Relaxed surfaces of Ga2MgSiN4 (Pmn21)

Miller indices refer to the conventional cell with roughly a = 6.4 Å, b = 5.4 Å, c = 5.1 Å. A slab's termination, or an adsorbate's site, needn't be the most stable one. Unless it was free, the lattice is the bulk crystal's, which may come from another functional.

A (110) slab (20 Ga, 10 Mg, 40 N and 10 Si atoms), relaxed in r2SCAN+rVV10 with the first 32 atoms held:
80
Lattice="5.0819 0 0 0 8.3538 0 0 0 34.157" pbc="T T F"
N 0.782 2.78 13.183
Si 2.526 2.844 13.258
N 3.132 1.236 13.559
Ga 5.073 1.088 13.669
N 0.591 5.953 14.201
Ga 2.532 5.819 14.328
N 3.017 3.93 14.55
Mg 0.031 4.016 14.652
Mg 2.572 0.46 15.39
N 0.476 0.546 15.492
Ga 5.073 7.011 15.714
N 3.132 6.877 15.841
Ga 2.532 3.388 16.373
N 0.591 3.24 16.483
Si 5.067 1.632 16.784
N 3.323 1.696 16.859
N 0.782 6.241 17.298
Si 2.526 6.305 17.373
N 3.132 4.697 17.674
Ga 5.073 4.549 17.784
N 0.591 1.061 18.316
Ga 2.532 0.926 18.443
N 3.017 7.392 18.665
Mg 0.031 7.477 18.767
Mg 2.572 3.921 19.505
N 0.476 4.007 19.607
Ga 5.073 2.118 19.829
N 3.132 1.984 19.956
Ga 2.532 6.849 20.488
N 0.591 6.701 20.598
Si 5.067 5.093 20.899
N 3.323 5.157 20.974
Mg 2.507 1.791 7.175
N 0.514 1.951 7.251
N 3.16 8.321 7.609
Ga 4.965 0.266 7.707
N 0.609 4.648 8.264
Ga 2.433 4.728 8.437
Si 0.018 3.036 8.483
N 3.331 3.093 8.567
N 0.792 7.652 9.057
Si 2.54 7.738 9.08
Ga 5.077 5.965 9.501
N 3.144 6.125 9.451
N 0.577 2.478 10.083
Ga 2.522 2.313 10.211
N 3.012 0.44 10.44
Mg 0.034 0.541 10.566
Mg 2.568 5.364 11.318
N 0.47 5.443 11.367
Ga 5.077 3.547 11.584
N 3.127 3.409 11.71
Ga 2.531 8.279 12.261
N 0.594 8.127 12.38
Si 5.068 6.52 12.667
N 3.326 6.593 12.755
N 0.785 1.344 21.402
Si 2.527 1.417 21.49
N 3.135 8.164 21.777
Ga 5.072 8.012 21.896
N 0.586 4.528 22.447
Ga 2.536 4.39 22.573
N 3.011 2.494 22.79
Mg 0.027 2.573 22.839
Mg 2.575 7.396 23.591
N 0.471 7.498 23.717
Ga 5.063 5.624 23.946
N 3.118 5.459 24.074
N 0.603 1.813 24.706
Ga 2.536 1.973 24.656
Si 5.081 0.2 25.077
N 3.333 0.285 25.1
N 0.79 4.844 25.59
Ga 4.974 3.21 25.72
Si 2.559 4.901 25.674
N 3.15 3.289 25.893
Ga 2.424 7.671 26.45
N 0.619 7.97 26.548
N 3.055 5.986 26.906
Mg 5.048 6.147 26.982
